Relaxed structures from a DFT study of the reaction Cl* + H* → HCl(g) (recombinative desorption; both atoms leave one Si atom) with both atoms from the first of two neighbouring top atoms that aren't dimerised (SiH-Cl and SiH-H) on otherwise H-covered Si(001)-2×1

They can include metastable forms and reference structures, such as a clean host or a free molecule. Learned potentials proposed many of the starting structures, and made any amorphous part.

A slab (H48Si112), relaxed in r2SCAN+rVV10 with the first 64 atoms held:
160
Lattice="15.3748 0 0 0 15.3748 0 0 0 25" pbc="T T F"
H 1.922 0.789 6
H 5.766 0.789 6
H 9.609 0.789 6
H 13.453 0.789 6
H 1.922 3.055 6
H 5.766 3.055 6
H 9.609 3.055 6
H 13.453 3.055 6
H 1.922 4.633 6
H 5.766 4.633 6
H 9.609 4.633 6
H 13.453 4.633 6
H 1.922 6.899 6
H 5.766 6.899 6
H 9.609 6.899 6
H 13.453 6.899 6
H 1.922 8.476 6
H 5.766 8.476 6
H 9.609 8.476 6
H 13.453 8.476 6
H 1.922 10.742 6
H 5.766 10.742 6
H 9.609 10.742 6
H 13.453 10.742 6
H 1.922 12.32 6
H 5.766 12.32 6
H 9.609 12.32 6
H 13.453 12.32 6
H 1.922 14.586 6
H 5.766 14.586 6
H 9.609 14.586 6
H 13.453 14.586 6
Si 1.922 1.922 6.968
Si 5.766 1.922 6.968
Si 9.609 1.922 6.968
Si 13.453 1.922 6.968
Si 1.922 5.766 6.968
Si 5.766 5.766 6.968
Si 9.609 5.766 6.968
Si 13.453 5.766 6.968
Si 1.922 9.609 6.968
Si 5.766 9.609 6.968
Si 9.609 9.609 6.968
Si 13.453 9.609 6.968
Si 1.922 13.453 6.968
Si 5.766 13.453 6.968
Si 9.609 13.453 6.968
Si 13.453 13.453 6.968
Si 0 1.922 8.327
Si 3.844 1.922 8.327
Si 7.687 1.922 8.327
Si 11.531 1.922 8.327
Si 0 5.766 8.327
Si 3.844 5.766 8.327
Si 7.687 5.766 8.327
Si 11.531 5.766 8.327
Si 0 9.609 8.327
Si 3.844 9.609 8.327
Si 7.687 9.609 8.327
Si 11.531 9.609 8.327
Si 0 13.453 8.327
Si 3.844 13.453 8.327
Si 7.687 13.453 8.327
Si 11.531 13.453 8.327
Si 3.876 0 9.684
Si 7.653 0 9.683
Si 11.562 0 9.685
Si 15.34 0 9.685
Si 3.878 3.844 9.684
Si 7.657 3.845 9.687
Si 11.558 3.845 9.687
Si 15.345 3.843 9.682
Si 3.878 7.687 9.683
Si 7.651 7.687 9.682
Si 11.566 7.687 9.679
Si 15.345 7.687 9.683
Si 3.878 11.531 9.684
Si 7.657 11.53 9.687
Si 11.558 11.53 9.687
Si 15.345 11.532 9.682
Si 9.612 7.687 10.948
Si 1.921 0 10.958
Si 9.607 0 10.958
Si 1.923 3.843 10.957
Si 9.607 3.855 10.973
Si 1.924 7.687 10.958
Si 1.923 11.532 10.957
Si 9.607 11.52 10.973
Si 5.764 0 11.125
Si 13.45 0 11.128
Si 5.766 3.844 11.126
Si 13.454 3.835 11.117
Si 5.764 7.687 11.126
Si 13.453 7.687 11.121
Si 5.766 11.531 11.126
Si 13.454 11.54 11.117
Si 1.921 1.921 12.274
Si 9.603 1.923 12.275
Si 1.925 5.765 12.272
Si 9.59 5.791 12.286
Si 1.925 9.61 12.272
Si 9.59 9.584 12.286
Si 1.921 13.453 12.274
Si 9.604 13.452 12.275
Si 5.766 1.921 12.526
Si 13.45 1.921 12.531
Si 5.775 5.765 12.525
Si 13.466 5.758 12.511
Si 5.775 9.61 12.526
Si 13.466 9.617 12.511
Si 5.765 13.454 12.526
Si 13.45 13.453 12.531
Si 11.428 5.725 13.743
Si 11.428 9.65 13.744
Si 0.109 1.922 13.768
Si 3.734 1.922 13.766
Si 7.793 1.928 13.77
Si 11.415 1.92 13.769
Si 0.113 5.763 13.766
Si 3.74 5.765 13.763
Si 7.792 5.833 13.792
Si 7.792 9.541 13.792
Si 0.113 9.612 13.766
Si 3.74 9.61 13.763
Si 7.793 13.447 13.77
Si 0.109 13.453 13.768
Si 3.735 13.453 13.766
Si 11.415 13.455 13.769
Si 0.718 0 14.987
Si 3.126 0 14.986
Si 8.397 0 14.987
Si 10.805 0 14.991
Si 0.721 3.842 14.987
Si 3.129 3.845 14.985
Si 10.789 3.833 14.994
Si 8.379 3.869 14.974
Si 0.719 7.687 14.983
Si 3.13 7.687 14.983
Si 11.12 7.687 14.977
Si 0.721 11.532 14.987
Si 3.129 11.53 14.985
Si 8.379 11.506 14.974
Si 10.789 11.542 14.994
Si 7.876 7.687 15.303
H 9.586 7.688 15.527
H 11.758 7.688 16.326
H 0.182 -0.001 16.381
H 3.661 0 16.38
H 7.865 0 16.382
H 11.344 0 16.383
H 0.184 3.846 16.38
H 3.664 3.846 16.379
H 7.862 3.852 16.375
H 11.337 3.853 16.382
H 0.181 7.687 16.376
H 3.662 7.688 16.378
H 0.184 11.528 16.38
H 3.664 11.53 16.379
H 7.862 11.522 16.375
H 11.337 11.523 16.383
